Relaxed point defects in SbCd2BiO6 (P21)

Each is one defect in a periodic cell, named by the atoms that it adds and removes. Nearby atoms may have rearranged, and its site needn't be the most stable one. Unless it was free, the lattice is the bulk crystal's, which may come from another functional.

O in place of one Sb atom (Bi8Cd16O49Sb7, charge -2, atomic moments summing to 0.9 μB), loosely relaxed in r2SCAN:
80
Lattice="-11.115 0 0.0264 -5.5102 5.8528 -8.1793 -5.5102 -5.8528 -8.1793" pbc="T T T"
Cd -17.923 -0.045 -14.267
Cd -12.43 -0.092 -14.115
O -16.238 -1.362 -13.463
O -10.597 -1.31 -13.539
O -14.511 2.318 -12.475
Cd -17.9 -2.808 -12.408
O -9.035 2.387 -12.44
Cd -12.417 -2.702 -12.332
Cd -15.336 0.225 -12.079
Cd -9.746 0.299 -12.146
O -18.748 -0.674 -11.961
O -13.111 -0.568 -12.001
O -11.566 1.637 -11.065
O -11.757 -3.976 -10.572
O -7.26 -0.558 -10.642
O -17.073 2.065 -10.649
O -10.646 -0.893 -10.469
Cd -9.773 -2.969 -10.367
Cd -15.108 -2.929 -10.391
O -15.972 -0.969 -10.387
Cd -15.089 2.984 -10.418
Cd -9.903 3.058 -10.408
Sb -12.41 0.024 -10.248
O -7.844 -1.556 -9.912
O -8.411 -4.627 -9.747
O -13.972 1.117 -9.726
O -8.75 1.345 -9.731
O -7.988 4.416 -9.649
O -13.282 -1.57 -9.454
O -13.442 4.291 -9.55
Bi -6.926 2.295 -8.764
O -6.264 -5.429 -8.358
Bi -15.386 -0.334 -8.429
Bi -9.495 -0.132 -8.389
O -11.644 0.439 -8.375
O -11.844 -5.539 -8.319
Bi -15.205 5.481 -8.279
Bi -9.488 5.529 -8.314
Bi -12.51 -3.245 -8.085
O -6.35 0.255 -8.145
O -15.77 -2.598 -7.954
O -10.458 3.404 -7.981
Bi -6.924 -3.289 -7.931
O -10.349 -2.626 -7.939
Bi -12.644 2.574 -7.93
O -15.824 3.179 -7.873
O -8.576 -4.474 -6.799
O -8.845 1.298 -6.794
O -14.276 -4.614 -6.681
O -14.182 1.333 -6.623
O -8.241 4.132 -6.632
O -13.508 -1.981 -6.368
O -8.043 -1.891 -6.415
O -13.637 3.998 -6.422
Sb -15.203 -2.969 -6.061
Sb -9.694 -2.949 -6.056
Cd -12.411 -0.078 -6.058
Sb -9.721 2.96 -6.141
O -5.886 -3.919 -6
Cd -6.97 0.095 -6.012
O -11.443 1.951 -5.952
Sb -4.163 2.897 -6.007
O -11.343 -3.991 -5.745
O -5.083 -1.398 -5.4
O -5.682 1.788 -5.423
O -10.611 -1.34 -5.334
O -9.035 2.382 -4.365
Cd -6.889 -2.639 -4.31
Cd -12.453 -2.688 -4.161
Cd -4.135 0.24 -4.195
O -3.422 2.452 -4.207
Cd -9.749 0.241 -3.966
O -13.08 -0.433 -3.893
O -7.558 -0.439 -3.847
O -11.481 1.662 -2.757
O -5.15 -0.73 -2.348
O -10.736 -0.876 -2.173
Sb -12.478 0.091 -2.093
Sb -6.946 0.052 -2.033
O -8.635 1.035 -1.569

O in place of one Sb atom (Bi8Cd16O49Sb7, charge -4, atomic moments summing to 0.9 μB), loosely relaxed in r2SCAN:
80
Lattice="-11.115 0 0.0264 -5.5102 5.8528 -8.1793 -5.5102 -5.8528 -8.1793" pbc="T T T"
Cd -17.976 -0.049 -14.429
Cd -12.462 -0.068 -14.023
O -15.946 -1.099 -13.879
O -10.579 -1.326 -13.527
O -14.579 2.345 -12.452
O -9.051 2.334 -12.45
Cd -17.903 -2.587 -12.367
Cd -12.389 -2.638 -12.385
O -18.255 -0.414 -12.338
O -13.086 -0.541 -11.957
Cd -16.1 0.376 -12.04
Cd -9.158 0.072 -11.88
O -11.703 1.81 -10.857
O -17.086 2.082 -10.669
O -11.794 -3.957 -10.626
Cd -9.838 -3.015 -10.371
Cd -15.132 -2.91 -10.392
O -10.652 -0.835 -10.437
Cd -15.074 2.963 -10.387
Cd -9.87 3.042 -10.437
O -15.881 -0.917 -10.337
Sb -12.428 0.071 -10.238
O -6.88 -2.033 -10.102
O -8.146 -1.568 -9.915
O -8.41 -4.64 -9.77
O -8.738 1.265 -9.775
O -7.963 4.398 -9.691
O -13.984 1.145 -9.596
O -13.439 4.32 -9.549
O -13.281 -1.543 -9.415
Bi -6.948 2.288 -8.759
O -11.772 -5.512 -8.361
O -6.265 -5.398 -8.402
Bi -15.372 -0.332 -8.366
Bi -9.508 -0.153 -8.36
O -11.668 0.417 -8.315
Bi -15.233 5.465 -8.289
Bi -9.477 5.5 -8.247
Bi -12.554 -3.181 -8.051
O -6.355 0.25 -8.132
O -10.327 3.339 -8.074
Bi -12.591 2.578 -7.98
Bi -6.971 -3.287 -7.918
O -15.832 -2.593 -7.934
O -10.378 -2.594 -7.92
O -15.922 3.116 -7.895
O -14.322 -4.569 -6.791
O -8.64 -4.476 -6.774
O -8.856 1.282 -6.731
O -8.013 4 -6.681
O -14.157 1.355 -6.633
O -13.738 4.011 -6.622
O -13.567 -1.953 -6.371
O -8.075 -1.872 -6.37
Sb -9.645 3.014 -6.169
Sb -4.14 -2.998 -6.07
O -5.931 -3.924 -5.967
Sb -9.725 -2.926 -6.031
Cd -12.403 0.008 -6.031
Cd -6.974 0.091 -6.004
Sb -4.168 2.905 -6.032
O -11.44 2.125 -5.916
O -11.398 -3.916 -5.741
O -5.111 -1.42 -5.365
O -10.641 -1.281 -5.353
O -5.643 1.746 -5.404
O -9.029 2.478 -4.354
Cd -6.937 -2.649 -4.276
Cd -12.514 -2.655 -4.166
Cd -4.152 0.263 -4.195
O -3.398 2.509 -4.228
Cd -9.763 0.291 -3.995
O -13.125 -0.44 -3.919
O -7.597 -0.41 -3.85
O -11.43 1.569 -2.903
O -5.172 -0.725 -2.388
O -10.746 -0.912 -2.185
Sb -12.476 0.087 -2.124
Sb -6.95 0.073 -2.048
O -8.641 1.048 -1.555

O in place of one Sb atom (Bi8Cd16O49Sb7, charge -6, atomic moments summing to 0.9 μB), loosely relaxed in r2SCAN:
80
Lattice="-11.115 0 0.0264 -5.5102 5.8528 -8.1793 -5.5102 -5.8528 -8.1793" pbc="T T T"
Cd -17.949 -0.15 -14.391
Cd -12.441 -0.142 -14.129
O -15.871 -1.097 -13.955
O -10.454 -1.245 -13.64
Cd -12.478 -2.721 -12.456
O -14.652 2.311 -12.452
O -9.093 2.375 -12.505
O -18.275 -0.313 -12.277
Cd -9.273 0.124 -12.078
Cd -15.94 0.294 -12.099
O -13.005 -0.583 -12.001
Cd -18.009 -2.379 -11.705
O -11.659 1.744 -10.862
O -16.09 -1.276 -10.56
O -17.511 3.61 -10.553
O -10.57 -0.872 -10.507
O -17.317 -4.069 -10.41
Cd -9.86 2.937 -10.424
Cd -15.201 3.095 -10.438
Cd -15.168 -3.17 -10.276
Cd -9.839 -3.056 -10.33
Sb -12.358 -0.023 -10.232
O -16.524 1.337 -10.047
O -8.571 1.232 -9.915
O -8.046 -1.95 -9.687
O -13.934 1.047 -9.721
O -13.445 4.286 -9.554
O -13.871 -4.734 -9.544
O -13.252 -1.687 -9.538
O -8.253 4.342 -9.482
Bi -15.671 -0.208 -8.763
Bi -6.911 2.293 -8.789
Bi -9.111 -0.353 -8.527
O -11.668 -5.56 -8.372
Bi -7.045 -3.401 -8.313
O -11.688 0.326 -8.331
Bi -15.179 5.45 -8.218
Bi -9.563 5.466 -8.162
O -6.749 0.043 -8.124
Bi -12.615 -3.183 -8.042
O -15.902 -2.662 -7.994
Bi -12.585 2.441 -8.044
O -10.319 3.233 -8.014
O -10.401 -2.663 -7.939
O -15.912 3.2 -7.912
O -14.292 -4.552 -6.762
O -8.723 -4.611 -6.789
O -14.178 1.347 -6.73
O -13.703 4.01 -6.723
O -8.964 1.09 -6.514
O -7.95 3.736 -6.452
O -8.115 -1.985 -6.41
O -13.631 -1.94 -6.416
Sb -9.754 -2.998 -6.085
Sb -4.243 -2.988 -6.131
Cd -12.434 0.015 -6.075
Sb -9.702 2.89 -6.109
Sb -4.105 2.912 -6.056
Cd -6.897 -0.013 -5.978
O -5.904 -4.01 -5.89
O -11.524 2.126 -5.816
O -11.397 -4.033 -5.737
O -5.613 1.766 -5.509
O -10.756 -1.414 -5.383
O -5.125 -1.392 -5.367
Cd -12.604 -2.687 -4.392
Cd -6.962 -2.789 -4.31
Cd -9.665 0.202 -4.35
O -9.156 2.413 -4.241
O -3.367 2.545 -4.248
Cd -4.2 0.315 -4.114
O -7.584 -0.524 -3.867
O -13.151 -0.303 -3.887
O -6.129 1.696 -2.701
O -5.191 -0.871 -2.39
O -10.406 -0.395 -2.308
Sb -12.438 -0.193 -2.064
Sb -6.909 -0.014 -2.083
O -3.021 1.005 -1.474
O -0.835 0.056 -0.143

Cd in place of one O atom (Bi8Cd17O47Sb8, charge +2), loosely relaxed in r2SCAN:
80
Lattice="-11.115 0 0.0264 -5.5102 5.8528 -8.1793 -5.5102 -5.8528 -8.1793" pbc="T T T"
Cd -18.025 0.024 -14.094
Cd -12.379 -0.012 -14.071
O -15.97 -1.076 -13.887
O -10.503 -1.101 -13.647
O -14.58 2.407 -12.406
O -9.065 2.454 -12.404
Cd -12.512 -2.786 -12.292
Cd -18.062 -2.824 -12.241
Cd -15.216 0.231 -12.137
Cd -9.603 0.219 -12.11
O -18.539 -0.64 -12.033
O -13.073 -0.605 -12.013
O -11.547 1.606 -10.982
O -17.067 1.589 -10.919
O -11.726 -3.981 -10.612
Cd -9.699 -3.03 -10.393
O -16.174 -0.951 -10.403
O -10.657 -0.965 -10.397
Cd -15.243 -2.974 -10.287
Cd -15.283 2.92 -10.329
Sb -17.942 -0.054 -10.244
Sb -12.415 -0.019 -10.243
Cd -9.798 2.602 -10.087
O -8.513 0.914 -9.918
O -14.043 1.077 -9.815
O -8.019 4.187 -9.769
O -7.873 -1.645 -9.582
O -13.476 -1.548 -9.494
O -13.552 4.318 -9.517
Bi -9.512 -0.461 -8.385
Bi -15.129 -0.339 -8.392
O -6.298 0.335 -8.358
O -11.749 0.396 -8.372
O -6.451 -5.599 -8.301
Bi -15.217 5.572 -8.313
O -11.817 -5.526 -8.246
Bi -12.506 -3.28 -8.014
Bi -6.934 -3.268 -7.984
Bi -7.018 2.602 -8.035
Bi -12.64 2.67 -8.018
O -10.375 3.296 -8
O -15.968 3.373 -7.998
O -15.89 -2.56 -7.937
O -10.285 -2.623 -7.932
Bi -9.606 5.57 -7.837
O -14.331 1.497 -6.856
O -8.713 1.373 -6.807
O -14.197 -4.432 -6.732
O -8.67 -4.518 -6.634
O -8.101 4.003 -6.573
O -13.682 4.083 -6.595
O -8.047 -1.885 -6.505
O -13.686 -1.718 -6.461
Cd -12.096 -0.102 -6.185
Sb -4.134 -2.909 -6.053
Sb -9.747 2.91 -6.097
Sb -4.227 3.098 -6.134
Sb -9.699 -2.904 -6.008
Cd -6.942 0.017 -5.984
O -11.464 -3.809 -5.857
O -5.9 -3.82 -5.921
O -11.544 2.086 -5.872
O -5.964 2.106 -5.935
O -10.519 -1.266 -5.312
O -5.081 -1.274 -5.309
Cd -3.603 0.315 -5.106
O -3.602 2.445 -4.377
O -9.198 2.435 -4.28
Cd -6.936 -2.688 -4.184
Cd -12.499 -2.715 -4.092
O -13.008 -0.468 -3.913
O -7.583 -0.469 -3.878
Cd -9.71 0.219 -3.856
Cd -4.382 -0.738 -2.778
O -11.687 1.719 -2.509
O -10.78 -0.898 -2.186
Sb -1.435 -0.002 -2.05
Sb -6.92 0.021 -2.049
O -3.181 0.913 -1.74
O -8.599 1.031 -1.636

Cd in place of one O atom (Bi8Cd17O47Sb8, charge +4), loosely relaxed in r2SCAN:
80
Lattice="-11.115 0 0.0264 -5.5102 5.8528 -8.1793 -5.5102 -5.8528 -8.1793" pbc="T T T"
Cd -12.366 -0.077 -14.251
Cd -17.996 -0.037 -14.213
O -15.982 -1.127 -13.907
O -10.673 -1.494 -13.519
O -8.913 2.332 -12.618
O -14.643 2.36 -12.482
Cd -15.122 0.196 -12.369
Cd -12.352 -2.433 -12.238
Cd -9.694 0.179 -12.225
O -18.626 -0.706 -12.068
O -13.003 -0.369 -12.09
O -11.377 1.653 -11.103
O -17.159 1.877 -10.713
O -16.142 -0.714 -10.571
O -10.682 -1.028 -10.484
Sb -17.935 0.136 -10.483
Cd -9.637 2.941 -10.498
Cd -9.908 -3.105 -10.391
Cd -15.146 2.978 -10.418
Cd -15.327 -2.885 -10.333
Sb -12.307 0.129 -10.322
O -8.586 0.972 -10.086
O -13.875 1.238 -9.781
O -13.474 -1.406 -9.617
O -7.943 4.261 -9.535
O -13.576 4.332 -9.358
O -7.174 -0.811 -8.873
Bi -14.875 -0.252 -8.472
O -6.389 -5.497 -8.381
O -11.847 -5.418 -8.375
Bi -9.537 -0.24 -8.363
O -11.717 0.426 -8.419
Bi -9.683 5.509 -8.314
Bi -15.219 5.562 -8.33
Bi -7.003 2.68 -8.166
O -10.19 3.247 -8.058
Bi -7.062 -3.382 -8.01
Bi -12.469 -3.205 -7.99
O -15.935 -2.468 -8.001
O -10.152 -2.534 -8.029
Bi -12.514 2.648 -7.977
O -15.969 3.313 -7.963
O -14.096 -4.415 -6.92
Cd -6.204 -0.567 -6.939
O -14.116 1.351 -6.876
O -8.641 -4.497 -6.764
O -8.713 1.32 -6.805
O -13.707 -1.698 -6.71
O -7.891 3.848 -6.532
O -7.953 -1.899 -6.387
O -13.675 3.933 -6.42
Sb -15.211 -2.949 -6.163
O -5.795 1.597 -6.245
O -5.832 -3.952 -6.1
Sb -9.663 -2.879 -6.093
Sb -4.188 2.821 -6.141
Sb -9.686 2.964 -6.145
O -11.465 -3.8 -6.001
Cd -12.409 -0.002 -5.981
O -11.428 2.046 -5.913
O -10.609 -1.264 -5.408
O -5.071 -1.44 -5.319
Cd -7.475 0.889 -5.022
Cd -6.895 -2.774 -4.343
O -3.641 2.234 -4.338
O -9.045 2.483 -4.316
Cd -12.404 -2.671 -4.229
Cd -12.62 2.958 -4.243
Cd -4.204 0.091 -3.969
O -13.122 -0.561 -3.869
Cd -9.96 0.217 -3.834
O -7.747 -0.748 -3.706
O -6.205 1.54 -2.97
O -11.603 1.617 -2.762
O -5.248 -0.94 -2.187
O -10.817 -0.965 -2.133
Sb -1.445 -0.004 -2.099
Sb -7.023 -0.042 -2.02
O -8.682 1.049 -1.7
O -3.078 1.059 -1.701

Cd in place of one O atom (Bi8Cd17O47Sb8, charge -2), loosely relaxed in r2SCAN:
80
Lattice="-11.115 0 0.0264 -5.5102 5.8528 -8.1793 -5.5102 -5.8528 -8.1793" pbc="T T T"
Cd -12.428 -0.032 -14.122
Cd -17.95 0.065 -14.148
O -10.503 -1.016 -13.739
O -16.169 -1.328 -13.479
O -9.022 2.335 -12.591
O -14.592 2.366 -12.413
Cd -12.475 -2.776 -12.272
Cd -17.925 -2.61 -12.297
Cd -15.223 0.201 -12.142
Cd -9.657 0.224 -12.094
O -13.115 -0.645 -12.035
O -18.559 -0.399 -12.015
O -11.576 1.471 -11.094
O -17.15 1.748 -10.661
O -11.79 -3.748 -10.439
Cd -9.671 -3.086 -10.405
O -10.665 -0.991 -10.381
O -16.22 -0.872 -10.397
Cd -15.255 -2.942 -10.336
Sb -12.446 -0.066 -10.254
Cd -15.246 2.931 -10.321
Sb -17.984 0.015 -10.181
Cd -9.927 2.64 -10.037
O -8.556 0.996 -9.774
O -14.04 1.061 -9.77
O -7.879 -1.607 -9.619
O -7.706 4.25 -9.566
O -13.547 -1.557 -9.52
O -13.531 4.227 -9.486
O -11.76 0.315 -8.377
O -6.254 -5.484 -8.308
Bi -9.562 -0.47 -8.32
Bi -15.161 -0.361 -8.273
O -6.328 0.29 -8.282
Bi -15.132 5.575 -8.287
O -11.704 -5.489 -8.157
Bi -12.47 -3.307 -8.205
Bi -9.534 5.543 -8.169
O -15.906 -2.604 -8.075
Bi -7.037 2.627 -8.051
Bi -6.959 -3.278 -8.042
O -10.228 -2.723 -7.983
Bi -12.672 2.659 -8.015
O -15.979 3.323 -7.983
O -10.481 3.301 -7.857
O -14.187 -4.448 -6.871
O -8.759 1.345 -6.768
O -14.37 1.471 -6.716
O -8.769 -4.654 -6.65
O -13.755 -1.719 -6.616
O -8.197 4.032 -6.581
O -13.644 4.092 -6.608
O -8.03 -1.99 -6.478
Cd -12.257 -0.153 -6.159
Sb -15.255 -2.95 -6.148
Sb -4.227 3.139 -6.119
O -5.898 -3.894 -5.992
Sb -9.712 -2.969 -6.041
Cd -6.952 0.018 -5.966
Sb -9.781 2.887 -6.031
O -11.515 1.936 -5.778
O -5.955 2.165 -5.846
O -11.463 -3.788 -5.714
O -5.144 -1.337 -5.631
O -10.441 -1.215 -5.593
Cd -3.568 0.542 -4.738
O -9.11 2.37 -4.251
O -3.481 2.817 -4.335
Cd -6.924 -2.742 -4.245
Cd -12.582 -2.762 -4.007
Cd -9.845 0.218 -4.002
O -12.701 -0.529 -3.895
O -7.753 -0.519 -3.946
Cd -4.685 -1.072 -3.175
O -11.633 1.755 -2.592
O -10.618 -0.833 -2.169
Sb -6.945 0.027 -2.134
Sb -12.42 0.016 -2.018
O -8.547 1.079 -1.557
O -2.952 1.038 -1.518

Cd in place of one O atom (Bi8Cd17O47Sb8, charge -4), loosely relaxed in r2SCAN:
80
Lattice="-11.115 0 0.0264 -5.5102 5.8528 -8.1793 -5.5102 -5.8528 -8.1793" pbc="T T T"
Cd -17.914 0.01 -14.175
Cd -12.497 0.016 -14.132
O -10.575 -1.127 -13.739
O -16.176 -1.33 -13.471
O -9.025 2.382 -12.528
O -14.513 2.445 -12.426
Cd -12.486 -2.717 -12.343
Cd -17.909 -2.622 -12.284
Cd -15.268 0.283 -12.153
O -18.608 -0.412 -12.055
Cd -9.684 0.159 -12.14
O -13.16 -0.583 -12.013
O -11.414 1.333 -11.095
O -17.091 1.694 -10.838
O -11.918 -3.752 -10.471
O -16.253 -0.903 -10.454
Cd -9.77 -3.162 -10.411
O -10.682 -1.083 -10.388
Cd -15.218 -2.907 -10.342
Cd -15.269 2.947 -10.342
Sb -12.429 -0.085 -10.224
Sb -17.98 0.023 -10.237
Cd -9.805 2.664 -10.217
O -8.486 1.045 -9.751
O -13.913 1.179 -9.758
O -7.907 -1.578 -9.666
O -14.161 -4.735 -9.58
O -8.337 -4.662 -9.65
O -13.502 -1.557 -9.482
O -13.608 4.242 -9.451
O -7.697 4.248 -9.523
Bi -9.729 5.427 -8.485
O -11.73 0.346 -8.37
O -6.229 -5.456 -8.271
Bi -9.509 -0.493 -8.304
O -6.307 0.292 -8.344
O -11.886 -5.532 -8.182
Bi -12.509 -3.332 -8.183
Bi -15.269 -0.414 -8.168
Bi -15.172 5.552 -8.186
O -15.732 -2.668 -8.112
Bi -12.681 2.637 -8.093
Bi -6.998 -3.282 -8.043
O -10.268 -2.715 -8.004
Bi -7.047 2.574 -7.964
O -15.936 3.214 -7.951
O -10.403 3.255 -7.871
O -14.212 -4.515 -6.742
O -8.549 -4.43 -6.729
O -8.712 1.335 -6.733
O -14.279 1.389 -6.665
O -8.103 -1.781 -6.637
O -13.642 4.021 -6.565
O -13.572 -1.875 -6.464
O -8.054 3.926 -6.426
Cd -12.312 -0.104 -6.229
Sb -15.229 -2.932 -6.128
Sb -9.653 -2.931 -6.064
O -4.96 -1.104 -6.122
Sb -4.192 3.042 -6.094
O -5.884 -3.798 -5.966
Sb -9.739 2.916 -6.022
O -5.905 2.05 -5.827
O -11.319 -3.907 -5.701
Cd -6.93 -0.056 -5.743
O -11.434 1.903 -5.733
O -10.536 -1.251 -5.614
Cd -3.614 0.412 -4.645
O -3.46 2.727 -4.307
Cd -12.53 -2.729 -4.158
O -9.114 2.451 -4.23
Cd -6.838 -2.78 -4.05
Cd -10.146 0.339 -4.061
O -12.669 -0.497 -3.879
O -8.083 -0.243 -3.889
Cd -4.956 -0.953 -3.051
O -11.569 1.711 -2.642
Sb -7.15 0.08 -2.161
O -10.645 -0.847 -2.099
Sb -12.42 0.017 -1.976

Cd in place of one O atom (Bi8Cd17O47Sb8, charge +3, atomic moments summing to 0.7 μB), loosely relaxed in r2SCAN:
80
Lattice="-11.115 0 0.0264 -5.5102 5.8528 -8.1793 -5.5102 -5.8528 -8.1793" pbc="T T T"
Cd -18.007 0.008 -14.104
Cd -12.4 0.009 -14.046
O -15.974 -1.089 -13.877
O -10.513 -1.071 -13.67
O -14.599 2.375 -12.4
O -9.052 2.457 -12.377
Cd -18.062 -2.8 -12.258
Cd -12.515 -2.784 -12.333
Cd -15.215 0.208 -12.142
Cd -9.604 0.209 -12.099
O -18.536 -0.625 -12.028
O -13.069 -0.623 -11.997
O -11.516 1.584 -10.978
O -17.074 1.6 -10.892
Cd -9.71 -3.037 -10.391
O -10.656 -0.992 -10.383
O -16.171 -0.933 -10.388
Cd -15.275 -2.94 -10.308
Cd -15.296 2.916 -10.32
Sb -17.948 -0.049 -10.236
Sb -12.407 -0.032 -10.231
Cd -9.782 2.608 -10.077
O -8.521 0.906 -9.91
O -14.028 1.08 -9.823
O -8.1 4.212 -9.741
O -7.867 -1.647 -9.569
O -13.468 -1.557 -9.469
O -13.591 4.34 -9.507
Bi -9.5 -0.458 -8.382
Bi -15.13 -0.315 -8.399
O -11.739 0.41 -8.369
O -11.785 -5.553 -8.335
O -6.524 -5.602 -8.314
O -6.301 0.335 -8.345
Bi -15.311 5.586 -8.297
Bi -6.926 -3.236 -7.963
Bi -7.024 2.581 -8.019
Bi -12.631 2.681 -8.015
O -10.36 3.304 -8.004
O -15.977 3.407 -8.003
Bi -12.522 -3.245 -7.936
O -10.279 -2.613 -7.916
O -15.892 -2.513 -7.878
Bi -9.544 5.541 -7.891
O -14.34 1.541 -6.903
O -8.699 1.373 -6.794
O -14.182 -4.417 -6.718
O -8.646 -4.511 -6.648
O -8.099 4.003 -6.56
O -13.68 4.1 -6.601
O -8.018 -1.884 -6.469
O -13.638 -1.738 -6.448
Cd -12.023 -0.116 -6.205
Sb -9.748 2.911 -6.095
Sb -4.229 3.127 -6.142
Sb -9.683 -2.919 -6.008
Sb -4.12 -2.9 -6.018
O -5.959 2.109 -5.962
O -11.462 -3.822 -5.875
O -5.885 -3.803 -5.896
Cd -6.915 0.015 -5.947
O -11.551 2.082 -5.887
O -10.497 -1.29 -5.283
O -5.004 -1.231 -5.202
Cd -3.477 0.372 -5.158
O -3.601 2.477 -4.391
O -9.201 2.41 -4.278
Cd -6.963 -2.757 -4.158
Cd -12.476 -2.741 -4.094
O -12.989 -0.509 -3.923
O -7.536 -0.536 -3.833
Cd -9.724 0.213 -3.849
Cd -4.402 -0.761 -2.947
O -6.158 1.727 -2.595
O -11.728 1.72 -2.517
O -10.807 -0.893 -2.168
Sb -1.474 -0.001 -2.07
Sb -7.045 0.068 -2.007
O -3.27 0.863 -1.825
O -8.676 1.074 -1.641

Cd in place of one Sb atom (Bi8Cd17O48Sb7, charge -3), loosely relaxed in r2SCAN:
80
Lattice="-11.115 0 0.0264 -5.5102 5.8528 -8.1793 -5.5102 -5.8528 -8.1793" pbc="T T T"
Cd -12.397 -0.062 -14.255
Cd -17.949 -0.065 -14.244
O -16.079 -1.258 -13.66
O -10.548 -1.258 -13.704
O -14.603 2.3 -12.467
O -9.014 2.37 -12.462
Cd -12.433 -2.714 -12.395
Cd -17.983 -2.698 -12.34
O -18.705 -0.643 -12.295
Cd -15.132 0.108 -12.201
Cd -9.606 0.177 -12.249
O -12.964 -0.522 -12.064
O -11.641 1.757 -10.861
O -10.611 -0.816 -10.465
O -17.208 2.178 -10.495
Cd -9.722 -2.918 -10.37
O -15.934 -0.902 -10.407
Cd -17.969 -0.026 -10.381
Cd -9.78 2.926 -10.402
Cd -15.165 2.972 -10.401
Cd -15.203 -2.95 -10.312
Sb -12.396 0.029 -10.245
O -14.031 1.09 -9.79
O -13.285 -1.623 -9.575
O -8.618 1.248 -9.631
O -13.46 4.304 -9.585
O -7.928 4.345 -9.643
O -8.086 -1.731 -9.428
Bi -6.94 2.489 -8.465
O -6.27 -5.521 -8.367
Bi -15.216 -0.323 -8.384
Bi -9.512 -0.268 -8.356
O -11.804 -5.526 -8.342
O -11.798 0.359 -8.335
Bi -15.168 5.504 -8.312
Bi -9.543 5.481 -8.318
O -6.183 0.343 -8.173
Bi -7.077 -3.207 -8.068
Bi -12.573 -3.24 -7.993
Bi -12.576 2.571 -8.031
O -15.882 3.224 -8.008
O -10.343 3.271 -7.997
O -15.872 -2.562 -7.941
O -10.424 -2.588 -7.908
O -14.283 -4.53 -6.769
O -8.702 -4.494 -6.807
O -14.201 1.366 -6.752
O -8.806 1.223 -6.611
O -13.686 3.995 -6.649
O -8.094 3.985 -6.561
O -13.583 -1.924 -6.413
O -8.07 -1.925 -6.406
Sb -9.758 -2.954 -6.055
Sb -4.162 -2.951 -6.076
Sb -9.686 2.921 -6.109
Sb -4.169 2.917 -6.112
Cd -12.429 -0.024 -6.031
Cd -6.877 0.016 -6.041
O -11.483 2.032 -5.891
O -11.476 -3.908 -5.808
O -5.867 -3.928 -5.848
O -5.794 1.919 -5.697
O -5.063 -1.334 -5.36
O -10.644 -1.337 -5.309
Cd -6.93 -2.701 -4.26
O -9.099 2.442 -4.263
O -3.5 2.431 -4.299
Cd -12.479 -2.655 -4.124
Cd -9.658 0.249 -4.07
Cd -4.188 0.277 -4.048
O -7.513 -0.491 -3.873
O -13.104 -0.408 -3.882
O -6.042 1.704 -2.674
O -11.63 1.784 -2.623
O -5.143 -0.873 -2.268
O -10.685 -0.789 -2.28
Sb -6.907 0.031 -2.064
Sb -12.468 0.078 -2.078
O -8.542 1.077 -1.605
O -2.991 1.106 -1.594

Cd in place of one Sb atom (Bi8Cd17O48Sb7, charge -2, atomic moments summing to 0.9 μB), loosely relaxed in r2SCAN:
80
Lattice="-11.115 0 0.0264 -5.5102 5.8528 -8.1793 -5.5102 -5.8528 -8.1793" pbc="T T T"
Cd -12.428 -0.095 -14.256
Cd -17.933 -0.064 -14.239
O -16.057 -1.27 -13.675
O -10.558 -1.272 -13.71
O -14.587 2.293 -12.464
O -9.021 2.353 -12.468
Cd -12.447 -2.74 -12.434
Cd -17.967 -2.7 -12.346
O -18.692 -0.645 -12.288
Cd -9.601 0.16 -12.266
Cd -15.137 0.108 -12.209
O -12.974 -0.546 -12.069
O -11.611 1.73 -10.91
O -10.605 -0.826 -10.465
O -17.206 2.179 -10.508
Cd -9.721 -2.922 -10.396
O -15.92 -0.903 -10.412
Cd -17.962 -0.033 -10.375
Cd -9.777 2.934 -10.412
Cd -15.159 2.979 -10.407
Cd -15.193 -2.951 -10.34
Sb -12.389 0.03 -10.268
O -13.992 1.107 -9.77
O -8.639 1.229 -9.634
O -13.467 4.322 -9.57
O -7.928 4.345 -9.643
O -13.281 -1.595 -9.544
O -8.154 -1.678 -9.364
Bi -6.909 2.5 -8.481
Bi -15.208 -0.325 -8.388
Bi -9.545 -0.266 -8.4
O -11.785 -5.512 -8.341
O -6.313 -5.506 -8.345
O -11.712 0.37 -8.344
Bi -15.175 5.516 -8.307
Bi -9.567 5.489 -8.339
O -6.18 0.347 -8.191
Bi -12.578 -3.219 -7.982
Bi -7.045 -3.233 -8.016
Bi -12.587 2.591 -8.03
O -15.885 3.214 -8.008
O -10.329 3.257 -8.008
O -15.845 -2.564 -7.945
O -10.445 -2.406 -7.859
O -14.263 -4.52 -6.777
O -8.715 -4.449 -6.839
O -14.177 1.375 -6.762
O -13.688 4.009 -6.662
O -8.904 1.098 -6.647
O -8.04 3.856 -6.492
O -13.577 -1.918 -6.407
O -8.076 -1.899 -6.399
Sb -4.157 -2.953 -6.078
Cd -6.872 0.004 -6.062
Sb -9.705 2.891 -6.128
Sb -4.16 2.912 -6.11
Sb -9.753 -2.923 -6.034
Cd -12.423 -0.018 -6.013
O -5.89 -3.924 -5.91
O -11.506 2.04 -5.904
O -11.459 -3.901 -5.843
O -5.75 1.865 -5.674
O -5.071 -1.354 -5.351
O -10.667 -1.353 -5.239
Cd -6.913 -2.698 -4.263
O -9.115 2.367 -4.298
O -3.479 2.438 -4.302
Cd -12.485 -2.648 -4.132
Cd -4.199 0.282 -4.065
Cd -9.646 0.204 -4.042
O -7.495 -0.489 -3.867
O -13.114 -0.391 -3.877
O -6.061 1.73 -2.661
O -11.668 1.825 -2.563
O -5.138 -0.859 -2.255
O -10.699 -0.769 -2.247
Sb -6.905 0.046 -2.06
Sb -12.49 0.093 -2.074
O -8.54 1.09 -1.584
O -3.029 1.108 -1.593
